Relaxed structures from a DFT study of Ru(EtCp)2 adsorbed on Ru(0001) precovered with 7.5 NH per nm²

They can include metastable forms and reference structures, such as a clean host or a free molecule. Learned potentials proposed many of the starting structures, and made any amorphous part.

A slab (H12N12Ru100), relaxed in rev-vdW-DF2 with the first 50 atoms held:
124
Lattice="13.5531 0 0 -6.7765 11.7373 0 0 0 22.5" pbc="T T F"
Ru 0 1.565 6
Ru 2.711 1.565 6
Ru 5.421 1.565 6
Ru 8.132 1.565 6
Ru 10.842 1.565 6
Ru -1.355 3.912 6
Ru 1.355 3.912 6
Ru 4.066 3.912 6
Ru 6.777 3.912 6
Ru 9.487 3.912 6
Ru -2.711 6.26 6
Ru 0 6.26 6
Ru 2.711 6.26 6
Ru 5.421 6.26 6
Ru 8.132 6.26 6
Ru -4.066 8.607 6
Ru -1.355 8.607 6
Ru 1.355 8.607 6
Ru 4.066 8.607 6
Ru 6.776 8.607 6
Ru -5.421 10.955 6
Ru -2.711 10.955 6
Ru 0 10.955 6
Ru 2.711 10.955 6
Ru 5.421 10.955 6
Ru 1.355 0.782 8.138
Ru 4.066 0.782 8.138
Ru 6.777 0.782 8.138
Ru 9.487 0.782 8.138
Ru 12.198 0.782 8.138
Ru 0 3.13 8.138
Ru 2.711 3.13 8.138
Ru 5.421 3.13 8.138
Ru 8.132 3.13 8.138
Ru 10.843 3.13 8.138
Ru -1.355 5.477 8.138
Ru 1.355 5.477 8.138
Ru 4.066 5.477 8.138
Ru 6.777 5.477 8.138
Ru 9.487 5.477 8.138
Ru -2.711 7.825 8.138
Ru 0 7.825 8.138
Ru 2.711 7.825 8.138
Ru 5.421 7.825 8.138
Ru 8.132 7.825 8.138
Ru -4.066 10.172 8.138
Ru -1.355 10.172 8.138
Ru 1.355 10.172 8.138
Ru 4.066 10.172 8.138
Ru 6.777 10.172 8.138
Ru 10.876 1.549 10.231
Ru 5.408 1.577 10.215
Ru 1.358 3.923 10.244
Ru 4.075 3.916 10.24
Ru 5.433 6.249 10.247
Ru 8.114 6.247 10.231
Ru 0.022 6.27 10.241
Ru -2.688 10.981 10.244
Ru 5.399 10.97 10.246
Ru -0.025 1.537 10.282
Ru 2.728 1.549 10.283
Ru 8.139 1.56 10.289
Ru -1.351 3.909 10.286
Ru 6.773 3.934 10.282
Ru 9.504 3.909 10.288
Ru -2.72 6.252 10.284
Ru 2.703 6.251 10.29
Ru -4.072 8.607 10.282
Ru -1.337 8.608 10.257
Ru 1.347 8.597 10.257
Ru 4.069 8.617 10.259
Ru 6.778 8.599 10.295
Ru -5.424 10.947 10.281
Ru -0.008 10.952 10.29
Ru 2.72 10.959 10.281
Ru 1.362 0.815 12.325
Ru 2.717 3.139 12.349
Ru 8.088 3.17 12.331
Ru 2.694 7.89 12.321
Ru 0.049 3.077 12.377
Ru 5.419 3.116 12.351
Ru 4.071 5.459 12.367
Ru -2.673 7.839 12.36
Ru 5.355 7.811 12.379
Ru 4.058 10.079 12.405
Ru 1.412 10.22 12.408
Ru 4.064 0.819 12.468
Ru 6.843 0.775 12.479
Ru 9.417 0.771 12.466
Ru 12.212 0.816 12.487
Ru 10.851 3.188 12.465
Ru -1.419 5.446 12.466
Ru 1.406 5.443 12.478
Ru 6.757 5.446 12.49
Ru 9.547 5.443 12.454
Ru 0.03 7.857 12.481
Ru 8.163 7.889 12.464
Ru -1.364 10.149 12.466
Ru 6.833 10.125 12.459
Ru -4.137 10.156 12.461
N 5.413 10.887 13.637
N 5.467 1.645 13.683
N 10.793 1.607 13.676
N 1.4 3.794 13.689
N 0.028 6.245 13.651
N 5.328 6.281 13.678
N 8.178 6.261 13.657
N -1.374 8.587 13.702
N -2.77 10.977 13.668
N 10.841 4.694 13.805
N -5.419 9.386 13.803
N 1.356 11.686 13.79
H 5.453 1.639 14.709
H 10.776 1.608 14.703
H 1.418 3.781 14.714
H 0.007 6.231 14.677
H 5.313 6.293 14.703
H 8.185 6.286 14.683
H -1.364 8.591 14.729
H 5.38 10.864 14.662
H -2.755 10.959 14.695
H 10.826 4.69 14.831
H -5.416 9.397 14.829
H 1.357 11.701 14.815

A slab (H12N12Ru100), relaxed in rev-vdW-DF2 with the first 50 atoms held:
124
Lattice="13.5531 0 0 -6.7765 11.7373 0 0 0 22.5" pbc="T T F"
Ru 0 1.565 6
Ru 2.711 1.565 6
Ru 5.421 1.565 6
Ru 8.132 1.565 6
Ru 10.842 1.565 6
Ru -1.355 3.912 6
Ru 1.355 3.912 6
Ru 4.066 3.912 6
Ru 6.777 3.912 6
Ru 9.487 3.912 6
Ru -2.711 6.26 6
Ru 0 6.26 6
Ru 2.711 6.26 6
Ru 5.421 6.26 6
Ru 8.132 6.26 6
Ru -4.066 8.607 6
Ru -1.355 8.607 6
Ru 1.355 8.607 6
Ru 4.066 8.607 6
Ru 6.776 8.607 6
Ru -5.421 10.955 6
Ru -2.711 10.955 6
Ru 0 10.955 6
Ru 2.711 10.955 6
Ru 5.421 10.955 6
Ru 1.355 0.782 8.138
Ru 4.066 0.782 8.138
Ru 6.777 0.782 8.138
Ru 9.487 0.782 8.138
Ru 12.198 0.782 8.138
Ru 0 3.13 8.138
Ru 2.711 3.13 8.138
Ru 5.421 3.13 8.138
Ru 8.132 3.13 8.138
Ru 10.843 3.13 8.138
Ru -1.355 5.477 8.138
Ru 1.355 5.477 8.138
Ru 4.066 5.477 8.138
Ru 6.777 5.477 8.138
Ru 9.487 5.477 8.138
Ru -2.711 7.825 8.138
Ru 0 7.825 8.138
Ru 2.711 7.825 8.138
Ru 5.421 7.825 8.138
Ru 8.132 7.825 8.138
Ru -4.066 10.172 8.138
Ru -1.355 10.172 8.138
Ru 1.355 10.172 8.138
Ru 4.066 10.172 8.138
Ru 6.777 10.172 8.138
Ru 5.407 1.579 10.222
Ru 10.872 1.556 10.23
Ru 1.356 3.915 10.237
Ru 8.116 6.247 10.227
Ru 5.435 6.254 10.243
Ru -1.337 8.612 10.249
Ru 1.36 8.591 10.226
Ru 4.058 8.607 10.248
Ru -2.689 10.98 10.241
Ru 5.403 10.969 10.243
Ru -0.025 1.547 10.289
Ru 2.728 1.552 10.285
Ru 8.14 1.558 10.288
Ru -1.351 3.9 10.261
Ru 4.071 3.916 10.251
Ru 6.772 3.933 10.287
Ru 9.498 3.908 10.296
Ru -2.732 6.253 10.25
Ru 0.016 6.276 10.276
Ru 2.714 6.258 10.266
Ru -4.069 8.603 10.286
Ru 6.782 8.601 10.295
Ru -5.422 10.949 10.282
Ru -0.011 10.944 10.324
Ru 2.716 10.962 10.298
Ru 1.359 0.82 12.33
Ru 8.089 3.172 12.336
Ru -1.412 5.452 12.34
Ru -2.645 7.818 12.343
Ru 0.052 3.125 12.375
Ru 5.415 3.127 12.355
Ru 2.711 3.152 12.365
Ru 1.369 5.465 12.381
Ru 4.081 5.479 12.363
Ru 2.711 7.842 12.359
Ru 5.35 7.811 12.376
Ru 4.131 10.122 12.375
Ru 4.058 0.817 12.474
Ru 6.849 0.777 12.484
Ru 9.423 0.776 12.47
Ru 12.22 0.816 12.493
Ru 10.867 3.201 12.461
Ru 6.763 5.447 12.493
Ru 9.556 5.452 12.459
Ru 0.008 7.809 12.474
Ru 8.16 7.887 12.47
Ru -1.396 10.145 12.485
Ru 6.832 10.132 12.473
Ru -4.132 10.159 12.468
Ru 1.387 10.239 12.494
N 10.804 1.624 13.673
N 5.461 1.651 13.679
N 1.377 3.902 13.674
N 5.342 6.28 13.683
N 8.184 6.258 13.662
N -1.393 8.524 13.714
N 1.438 8.588 13.674
N 5.436 10.908 13.673
N -2.783 10.982 13.69
N 8.142 0.013 13.818
N -2.638 4.745 13.781
N -5.416 9.389 13.804
H 5.447 1.647 14.705
H 10.79 1.628 14.699
H 1.4 3.899 14.698
H 5.333 6.292 14.709
H 8.188 6.279 14.688
H -1.386 8.544 14.741
H 1.427 8.575 14.699
H 5.419 10.899 14.699
H -2.78 10.971 14.717
H 8.144 0.029 14.843
H -2.649 4.739 14.806
H -5.413 9.406 14.83

A slab (H12N12Ru100), relaxed in rev-vdW-DF2 with the first 50 atoms held:
124
Lattice="13.5531 0 0 -6.7765 11.7373 0 0 0 22.5" pbc="T T F"
Ru 0 1.565 6
Ru 2.711 1.565 6
Ru 5.421 1.565 6
Ru 8.132 1.565 6
Ru 10.842 1.565 6
Ru -1.355 3.912 6
Ru 1.355 3.912 6
Ru 4.066 3.912 6
Ru 6.777 3.912 6
Ru 9.487 3.912 6
Ru -2.711 6.26 6
Ru 0 6.26 6
Ru 2.711 6.26 6
Ru 5.421 6.26 6
Ru 8.132 6.26 6
Ru -4.066 8.607 6
Ru -1.355 8.607 6
Ru 1.355 8.607 6
Ru 4.066 8.607 6
Ru 6.776 8.607 6
Ru -5.421 10.955 6
Ru -2.711 10.955 6
Ru 0 10.955 6
Ru 2.711 10.955 6
Ru 5.421 10.955 6
Ru 1.355 0.782 8.138
Ru 4.066 0.782 8.138
Ru 6.777 0.782 8.138
Ru 9.487 0.782 8.138
Ru 12.198 0.782 8.138
Ru 0 3.13 8.138
Ru 2.711 3.13 8.138
Ru 5.421 3.13 8.138
Ru 8.132 3.13 8.138
Ru 10.843 3.13 8.138
Ru -1.355 5.477 8.138
Ru 1.355 5.477 8.138
Ru 4.066 5.477 8.138
Ru 6.777 5.477 8.138
Ru 9.487 5.477 8.138
Ru -2.711 7.825 8.138
Ru 0 7.825 8.138
Ru 2.711 7.825 8.138
Ru 5.421 7.825 8.138
Ru 8.132 7.825 8.138
Ru -4.066 10.172 8.138
Ru -1.355 10.172 8.138
Ru 1.355 10.172 8.138
Ru 4.066 10.172 8.138
Ru 6.777 10.172 8.138
Ru 5.402 1.581 10.233
Ru 10.875 1.556 10.245
Ru 1.352 3.927 10.242
Ru 8.112 6.247 10.223
Ru 0.017 6.276 10.24
Ru 1.353 8.588 10.23
Ru -2.689 10.973 10.236
Ru 5.408 10.972 10.243
Ru -0.02 1.544 10.27
Ru 2.742 1.546 10.287
Ru 8.138 1.56 10.282
Ru -1.343 3.904 10.318
Ru 4.08 3.913 10.253
Ru 6.769 3.919 10.283
Ru 9.503 3.916 10.29
Ru -2.718 6.252 10.28
Ru 2.695 6.266 10.294
Ru 5.442 6.255 10.271
Ru -4.076 8.599 10.287
Ru -1.327 8.602 10.272
Ru 4.046 8.606 10.257
Ru 6.792 8.599 10.282
Ru -5.417 10.945 10.279
Ru -0.001 10.953 10.284
Ru 2.704 10.953 10.284
Ru 2.735 3.148 12.349
Ru 8.095 3.15 12.327
Ru 4.108 5.501 12.329
Ru -2.652 7.85 12.324
Ru 5.328 7.79 12.324
Ru 4.122 10.14 12.343
Ru 1.373 0.802 12.364
Ru 5.41 3.193 12.393
Ru 6.705 5.438 12.406
Ru 9.532 5.445 12.449
Ru 2.788 7.816 12.404
Ru -1.402 10.137 12.372
Ru 4.028 0.773 12.496
Ru 6.847 0.771 12.453
Ru 9.415 0.766 12.461
Ru 0.059 3.103 12.493
Ru 10.825 3.209 12.476
Ru -1.432 5.467 12.474
Ru 1.368 5.466 12.454
Ru -0.019 7.875 12.478
Ru 8.137 7.875 12.456
Ru -4.1 10.128 12.478
Ru 6.823 10.102 12.478
Ru 1.355 10.237 12.463
Ru 12.204 0.771 12.579
N 5.449 1.644 13.637
N 8.085 6.229 13.617
N 1.443 8.632 13.648
N 0.11 1.533 13.732
N 10.736 1.626 13.687
N 1.485 3.913 13.695
N -0.045 6.274 13.662
N 5.394 10.804 13.704
N -2.705 10.883 13.703
N 8.123 0.002 13.801
N 10.82 4.715 13.811
N -5.411 9.374 13.799
H 8.072 6.223 14.643
H 5.457 1.641 14.663
H 10.711 1.639 14.714
H 1.478 3.894 14.722
H -0.015 6.252 14.688
H 1.462 8.611 14.674
H 5.407 10.795 14.73
H -2.704 10.875 14.729
H 8.129 0.008 14.827
H 0.122 1.562 14.759
H 10.821 4.715 14.837
H -5.414 9.388 14.825

A slab (H12N12Ru100), relaxed in rev-vdW-DF2 with the first 50 atoms held:
124
Lattice="13.5531 0 0 -6.7765 11.7373 0 0 0 22.5" pbc="T T F"
Ru 0 1.565 6
Ru 2.711 1.565 6
Ru 5.421 1.565 6
Ru 8.132 1.565 6
Ru 10.842 1.565 6
Ru -1.355 3.912 6
Ru 1.355 3.912 6
Ru 4.066 3.912 6
Ru 6.777 3.912 6
Ru 9.487 3.912 6
Ru -2.711 6.26 6
Ru 0 6.26 6
Ru 2.711 6.26 6
Ru 5.421 6.26 6
Ru 8.132 6.26 6
Ru -4.066 8.607 6
Ru -1.355 8.607 6
Ru 1.355 8.607 6
Ru 4.066 8.607 6
Ru 6.776 8.607 6
Ru -5.421 10.955 6
Ru -2.711 10.955 6
Ru 0 10.955 6
Ru 2.711 10.955 6
Ru 5.421 10.955 6
Ru 1.355 0.782 8.138
Ru 4.066 0.782 8.138
Ru 6.777 0.782 8.138
Ru 9.487 0.782 8.138
Ru 12.198 0.782 8.138
Ru 0 3.13 8.138
Ru 2.711 3.13 8.138
Ru 5.421 3.13 8.138
Ru 8.132 3.13 8.138
Ru 10.843 3.13 8.138
Ru -1.355 5.477 8.138
Ru 1.355 5.477 8.138
Ru 4.066 5.477 8.138
Ru 6.777 5.477 8.138
Ru 9.487 5.477 8.138
Ru -2.711 7.825 8.138
Ru 0 7.825 8.138
Ru 2.711 7.825 8.138
Ru 5.421 7.825 8.138
Ru 8.132 7.825 8.138
Ru -4.066 10.172 8.138
Ru -1.355 10.172 8.138
Ru 1.355 10.172 8.138
Ru 4.066 10.172 8.138
Ru 6.777 10.172 8.138
Ru 5.408 1.58 10.222
Ru 10.871 1.558 10.229
Ru 1.356 3.92 10.236
Ru 8.112 6.249 10.226
Ru 5.436 6.254 10.245
Ru -1.338 8.611 10.248
Ru 1.358 8.594 10.227
Ru -2.69 10.983 10.236
Ru 2.729 1.547 10.296
Ru -0.011 1.552 10.255
Ru 8.146 1.554 10.291
Ru -1.343 3.889 10.29
Ru 4.076 3.918 10.25
Ru 6.775 3.932 10.287
Ru 9.497 3.908 10.293
Ru -2.727 6.249 10.254
Ru 0.011 6.275 10.269
Ru 2.717 6.262 10.269
Ru -4.066 8.605 10.289
Ru 4.064 8.599 10.27
Ru 6.777 8.589 10.275
Ru -5.417 10.946 10.256
Ru -0.01 10.943 10.323
Ru 2.707 10.961 10.284
Ru 5.413 10.979 10.259
Ru 8.088 3.17 12.338
Ru -2.647 7.817 12.343
Ru 4.169 10.13 12.328
Ru 1.351 0.784 12.361
Ru 5.419 3.12 12.355
Ru 2.74 3.175 12.368
Ru -1.413 5.445 12.356
Ru 1.371 5.474 12.362
Ru 4.066 5.475 12.369
Ru 2.711 7.829 12.362
Ru 5.35 7.893 12.411
Ru 6.779 10.092 12.396
Ru 4.053 0.8 12.477
Ru 6.853 0.781 12.486
Ru 9.439 0.753 12.46
Ru 12.206 0.771 12.469
Ru 0.059 3.155 12.485
Ru 10.841 3.202 12.474
Ru 6.778 5.45 12.485
Ru 9.552 5.456 12.46
Ru 0.005 7.813 12.47
Ru 8.161 7.891 12.469
Ru -1.406 10.141 12.491
Ru -4.14 10.173 12.468
Ru 1.379 10.237 12.489
N 5.341 6.306 13.644
N 0.068 1.522 13.684
N 5.456 1.644 13.677
N 10.795 1.578 13.664
N 1.45 3.992 13.693
N 8.185 6.269 13.666
N -1.395 8.518 13.717
N 1.438 8.588 13.669
N -2.789 10.974 13.701
N 8.144 0.009 13.812
N -2.653 4.745 13.789
N 8.079 9.428 13.781
H 0.085 1.551 14.71
H 5.44 1.638 14.703
H 10.804 1.59 14.691
H 1.477 3.994 14.718
H 5.316 6.339 14.668
H 8.19 6.29 14.692
H -1.381 8.538 14.744
H 1.426 8.573 14.695
H -2.791 10.962 14.728
H 8.156 0.025 14.838
H -2.671 4.757 14.814
H 8.088 9.448 14.806

A slab (C14H30N12Ru101), relaxed in rev-vdW-DF2 with the first 50 atoms held:
157
Lattice="13.5531 0 0 -6.7765 11.7373 0 0 0 27.5" pbc="T T F"
Ru 0 1.565 6
Ru 2.711 1.565 6
Ru 5.421 1.565 6
Ru 8.132 1.565 6
Ru 10.842 1.565 6
Ru -1.355 3.912 6
Ru 1.355 3.912 6
Ru 4.066 3.912 6
Ru 6.777 3.912 6
Ru 9.487 3.912 6
Ru -2.711 6.26 6
Ru 0 6.26 6
Ru 2.711 6.26 6
Ru 5.421 6.26 6
Ru 8.132 6.26 6
Ru -4.066 8.607 6
Ru -1.355 8.607 6
Ru 1.355 8.607 6
Ru 4.066 8.607 6
Ru 6.776 8.607 6
Ru -5.421 10.955 6
Ru -2.711 10.955 6
Ru 0 10.955 6
Ru 2.711 10.955 6
Ru 5.421 10.955 6
Ru 1.355 0.782 8.138
Ru 4.066 0.782 8.138
Ru 6.777 0.782 8.138
Ru 9.487 0.782 8.138
Ru 12.198 0.782 8.138
Ru 0 3.13 8.138
Ru 2.711 3.13 8.138
Ru 5.421 3.13 8.138
Ru 8.132 3.13 8.138
Ru 10.843 3.13 8.138
Ru -1.355 5.477 8.138
Ru 1.355 5.477 8.138
Ru 4.066 5.477 8.138
Ru 6.777 5.477 8.138
Ru 9.487 5.477 8.138
Ru -2.711 7.825 8.138
Ru 0 7.825 8.138
Ru 2.711 7.825 8.138
Ru 5.421 7.825 8.138
Ru 8.132 7.825 8.138
Ru -4.066 10.172 8.138
Ru -1.355 10.172 8.138
Ru 1.355 10.172 8.138
Ru 4.066 10.172 8.138
Ru 6.777 10.172 8.138
Ru 5.408 1.58 10.22
Ru 10.873 1.557 10.23
Ru 1.354 3.916 10.236
Ru 4.073 3.918 10.248
Ru 8.116 6.246 10.227
Ru 5.435 6.254 10.243
Ru -1.338 8.613 10.249
Ru 1.361 8.592 10.225
Ru 4.058 8.607 10.247
Ru -2.69 10.978 10.24
Ru 5.403 10.969 10.244
Ru -0.025 1.548 10.289
Ru 2.727 1.55 10.282
Ru 8.14 1.558 10.289
Ru -1.35 3.901 10.263
Ru 6.773 3.934 10.286
Ru 9.499 3.907 10.298
Ru -2.732 6.252 10.251
Ru 0.016 6.275 10.277
Ru 2.714 6.257 10.267
Ru -4.07 8.604 10.287
Ru 6.781 8.601 10.295
Ru -5.422 10.948 10.282
Ru -0.013 10.945 10.324
Ru 2.716 10.963 10.296
Ru 1.358 0.819 12.329
Ru 8.089 3.174 12.337
Ru -1.411 5.454 12.344
Ru -2.645 7.819 12.344
Ru 0.052 3.121 12.381
Ru 5.415 3.125 12.355
Ru 2.714 3.151 12.35
Ru 1.371 5.464 12.383
Ru 4.082 5.479 12.365
Ru 2.709 7.844 12.359
Ru 5.35 7.811 12.377
Ru 4.128 10.122 12.374
Ru 4.061 0.813 12.465
Ru 6.848 0.779 12.486
Ru 9.423 0.778 12.472
Ru 12.219 0.817 12.495
Ru 10.869 3.201 12.466
Ru 6.763 5.447 12.496
Ru 9.557 5.453 12.459
Ru 0.006 7.812 12.471
Ru 8.159 7.886 12.469
Ru -1.399 10.147 12.489
Ru 6.832 10.131 12.476
Ru -4.133 10.162 12.476
Ru 1.385 10.246 12.486
N 5.458 1.649 13.677
N 10.805 1.623 13.678
N 1.392 3.895 13.663
N 5.343 6.281 13.686
N 8.186 6.259 13.664
N -1.393 8.524 13.716
N 1.434 8.602 13.664
N 5.428 10.906 13.67
N -2.784 10.989 13.695
N 8.141 0.014 13.817
N -2.64 4.747 13.786
N -5.416 9.38 13.806
H 5.419 1.645 14.704
H 10.793 1.625 14.705
H 1.453 3.839 14.693
H 5.338 6.31 14.712
H 8.191 6.282 14.69
H -1.386 8.541 14.743
H 1.407 8.609 14.69
H 5.407 10.902 14.695
H -2.775 10.998 14.724
H 8.14 0.028 14.843
H -2.666 4.749 14.812
H -5.413 9.389 14.831
H 2.347 1.67 15.022
H 1.335 6.231 15.212
H 4.041 3.71 15.419
H -5.921 11.637 15.462
H -0.391 4.264 15.715
H 3.28 7.636 15.804
C 2.771 1.947 15.988
C 3.681 3.038 16.199
H 3.587 5.961 16.331
C 1.49 6.485 16.275
C 2.958 6.848 16.503
H 0.856 7.374 16.473
C -6.231 11.642 16.519
H -0.142 0.754 16.649
C 0.036 4.354 16.715
H 6.771 10.709 16.718
C 0.981 5.36 17.126
C 2.553 1.28 17.241
H -4.371 10.894 17.326
Ru 1.877 3.364 17.407
C 1.744 0.035 17.459
H 3.142 7.2 17.53
C 4.031 3.052 17.589
C -0.264 3.522 17.843
H -0.956 2.683 17.856
H 4.704 3.755 18.074
C 3.337 1.971 18.229
H 1.409 0.004 18.509
C 1.256 5.136 18.519
C 0.49 4.007 18.961
H 1.928 5.726 19.138
H 3.394 1.71 19.284
H 0.48 3.595 19.967

A slab (C14H30N12Ru101), relaxed in rev-vdW-DF2 with the first 50 atoms held:
157
Lattice="13.5531 0 0 -6.7765 11.7373 0 0 0 27.5" pbc="T T F"
Ru 0 1.565 6
Ru 2.711 1.565 6
Ru 5.421 1.565 6
Ru 8.132 1.565 6
Ru 10.842 1.565 6
Ru -1.355 3.912 6
Ru 1.355 3.912 6
Ru 4.066 3.912 6
Ru 6.777 3.912 6
Ru 9.487 3.912 6
Ru -2.711 6.26 6
Ru 0 6.26 6
Ru 2.711 6.26 6
Ru 5.421 6.26 6
Ru 8.132 6.26 6
Ru -4.066 8.607 6
Ru -1.355 8.607 6
Ru 1.355 8.607 6
Ru 4.066 8.607 6
Ru 6.776 8.607 6
Ru -5.421 10.955 6
Ru -2.711 10.955 6
Ru 0 10.955 6
Ru 2.711 10.955 6
Ru 5.421 10.955 6
Ru 1.355 0.782 8.138
Ru 4.066 0.782 8.138
Ru 6.777 0.782 8.138
Ru 9.487 0.782 8.138
Ru 12.198 0.782 8.138
Ru 0 3.13 8.138
Ru 2.711 3.13 8.138
Ru 5.421 3.13 8.138
Ru 8.132 3.13 8.138
Ru 10.843 3.13 8.138
Ru -1.355 5.477 8.138
Ru 1.355 5.477 8.138
Ru 4.066 5.477 8.138
Ru 6.777 5.477 8.138
Ru 9.487 5.477 8.138
Ru -2.711 7.825 8.138
Ru 0 7.825 8.138
Ru 2.711 7.825 8.138
Ru 5.421 7.825 8.138
Ru 8.132 7.825 8.138
Ru -4.066 10.172 8.138
Ru -1.355 10.172 8.138
Ru 1.355 10.172 8.138
Ru 4.066 10.172 8.138
Ru 6.777 10.172 8.138
Ru 5.408 1.568 10.229
Ru 10.869 1.577 10.229
Ru 9.5 3.889 10.232
Ru 5.416 6.265 10.237
Ru -1.323 8.608 10.237
Ru 1.367 8.584 10.219
Ru 6.769 8.619 10.237
Ru -2.702 10.959 10.249
Ru -0.004 1.552 10.29
Ru 2.722 1.558 10.272
Ru 8.131 1.583 10.317
Ru -1.365 3.899 10.28
Ru 1.359 3.906 10.258
Ru 4.075 3.906 10.277
Ru 6.777 3.901 10.255
Ru -2.699 6.253 10.284
Ru 0 6.281 10.287
Ru 2.721 6.254 10.263
Ru 8.126 6.258 10.315
Ru -4.059 8.593 10.283
Ru 4.077 8.588 10.284
Ru -0.017 10.94 10.321
Ru -5.44 10.953 10.264
Ru 2.711 10.956 10.28
Ru 5.429 10.964 10.255
Ru 1.369 0.798 12.325
Ru 2.718 3.13 12.315
Ru 1.393 5.444 12.34
Ru 2.716 7.842 12.349
Ru -4.083 10.219 12.347
Ru 0.044 3.115 12.35
Ru 10.851 3.129 12.428
Ru -1.281 5.442 12.362
Ru 4.02 5.467 12.377
Ru 0.02 7.836 12.442
Ru 4.102 10.141 12.366
Ru 6.841 0.73 12.49
Ru 9.422 0.743 12.469
Ru 4.028 0.774 12.472
Ru 12.233 0.78 12.463
Ru 5.401 3.111 12.47
Ru 8.14 3.178 12.454
Ru 6.724 5.456 12.463
Ru 9.51 5.542 12.469
Ru -2.74 7.767 12.469
Ru 5.397 7.804 12.461
Ru 8.216 7.795 12.464
Ru -1.409 10.139 12.481
Ru 1.396 10.229 12.474
Ru 6.833 10.176 12.466
N 5.405 1.536 13.675
N 10.846 1.562 13.654
N 6.765 3.901 13.703
N 9.544 3.966 13.674
N 5.299 6.242 13.688
N -1.362 8.529 13.695
N 1.446 8.597 13.675
N 6.836 8.583 13.66
N -2.827 10.938 13.706
N 5.43 10.924 13.667
N -4.047 7.04 13.803
N 1.372 11.718 13.82
H -1.085 5.354 14.326
C -0.108 4.764 14.351
H 5.414 1.526 14.702
H 10.78 1.54 14.68
H -0.894 2.661 14.743
H 6.758 3.895 14.731
H 9.517 3.951 14.701
H 5.34 6.228 14.715
H -1.371 8.541 14.723
H 6.818 8.565 14.687
H 1.409 8.666 14.7
H -2.807 10.94 14.733
H 5.434 10.91 14.694
C -0.063 3.358 14.788
C 1.149 5.367 14.827
H 1.4 6.423 14.793
H -4.044 7.043 14.829
H 1.387 11.704 14.846
H 1.882 1.176 14.936
C 1.199 3.107 15.444
C 1.933 4.336 15.453
H 2.944 4.474 15.827
C 1.67 1.75 15.867
H 3.764 2.22 16.206
H 0.844 1.216 16.368
Ru 0.077 4.599 16.593
H 11.938 1.662 16.727
C 2.917 1.766 16.744
H 10.285 3.62 16.732
H 3.208 0.743 17.028
H -2.357 6.153 17.13
H 10.29 1.191 17.233
C 11.169 1.796 17.503
C 10.792 3.27 17.648
C -1.568 5.595 17.633
H 2.753 2.343 17.668
C -1.605 4.187 17.927
H -0.001 7.167 18.028
C -0.323 6.131 18.103
H 11.572 1.389 18.442
H 10.05 3.376 18.462
C -0.37 3.862 18.59
C 0.42 5.058 18.695
H -0.079 2.878 18.951
H 1.403 5.136 19.152
